Relaxed crystal structures

Fe2Pd (Fd-3m), relaxed in r2SCAN:
{"group": "Fd-3m", "origin": 2, "cell": {"a": 6.792}, "sites": [["Fe", "16c", 0, 0, 0], ["Pd", "8b", 0.375, 0.375, 0.375]]}

PdGa2 (Im-3m), relaxed in r2SCAN:
{"group": "Im-3m", "cell": {"a": 8.856}, "sites": [["Ga", "12d", 0.25, 0, 0.5], ["Ga", "16f", 0.1698, 0.1698, 0.1698], ["Pd", "12e", 0.3432, 0, 0], ["Pd", "2a", 0, 0, 0]]}

PdIn2 (Im-3m), relaxed in r2SCAN:
{"group": "Im-3m", "cell": {"a": 9.567}, "sites": [["In", "12d", 0.25, 0, 0.5], ["In", "16f", 0.1658, 0.1658, 0.1658], ["Pd", "12e", 0.3482, 0, 0], ["Pd", "2a", 0, 0, 0]]}

PdAl2 (Im-3m), relaxed in r2SCAN:
{"group": "Im-3m", "cell": {"a": 8.805}, "sites": [["Al", "12d", 0.25, 0, 0.5], ["Al", "16f", 0.1673, 0.1673, 0.1673], ["Pd", "12e", 0.3433, 0, 0], ["Pd", "2a", 0, 0, 0]]}

PdHg2 (P4/mmm), relaxed in r2SCAN:
{"group": "P4/mmm", "cell": {"a": 4.734, "c": 2.983}, "sites": [["Pd", "1a", 0, 0, 0], ["Hg", "2e", 0, 0.5, 0.5]]}

PdIn2 (Pm-3m), relaxed in r2SCAN:
{"group": "Pm-3m", "cell": {"a": 6.352}, "sites": [["In", "8g", 0.2397, 0.2397, 0.2397], ["Pd", "3c", 0, 0.5, 0.5], ["Pd", "1b", 0.5, 0.5, 0.5]]}

PdSn2 (Pm-3m), relaxed in r2SCAN:
{"group": "Pm-3m", "cell": {"a": 6.451}, "sites": [["Sn", "8g", 0.2389, 0.2389, 0.2389], ["Pd", "3c", 0, 0.5, 0.5], ["Pd", "1b", 0.5, 0.5, 0.5]]}

Pd5Sn8 (Pm-3m), relaxed in r2SCAN:
{"group": "Pm-3m", "cell": {"a": 6.542}, "sites": [["Sn", "8g", 0.2462, 0.2462, 0.2462], ["Pd", "1a", 0, 0, 0], ["Pd", "3c", 0, 0.5, 0.5], ["Pd", "1b", 0.5, 0.5, 0.5]]}

PdSn2 (F-43m), relaxed in r2SCAN:
{"group": "F-43m", "cell": {"a": 12.936}, "sites": [["Sn", "16e", 0.1169, 0.1169, 0.1169], ["Sn", "16e", 0.3769, 0.3769, 0.3769], ["Sn", "16e", 0.6263, 0.6263, 0.6263], ["Sn", "16e", 0.878, 0.878, 0.878], ["Pd", "24g", 1.0004, 0.25, 0.25], ["Pd", "4b", 0.5, 0.5, 0.5], ["Pd", "4c", 0.25, 0.25, 0.25]]}

Pd5In8 (Pm-3m), relaxed in r2SCAN:
{"group": "Pm-3m", "cell": {"a": 6.432}, "sites": [["In", "8g", 0.2464, 0.2464, 0.2464], ["Pd", "1a", 0, 0, 0], ["Pd", "3c", 0, 0.5, 0.5], ["Pd", "1b", 0.5, 0.5, 0.5]]}

PdSn2 (I41/acd), relaxed in r2SCAN:
{"group": "I4_1/acd", "origin": 2, "cell": {"a": 6.531, "c": 24.563}, "sites": [["Pd", "16d", 0, 0.25, 0.3166], ["Sn", "16e", 0.2509, 0, 0.25], ["Sn", "16f", 0.1589, 0.4089, 0.125]]}
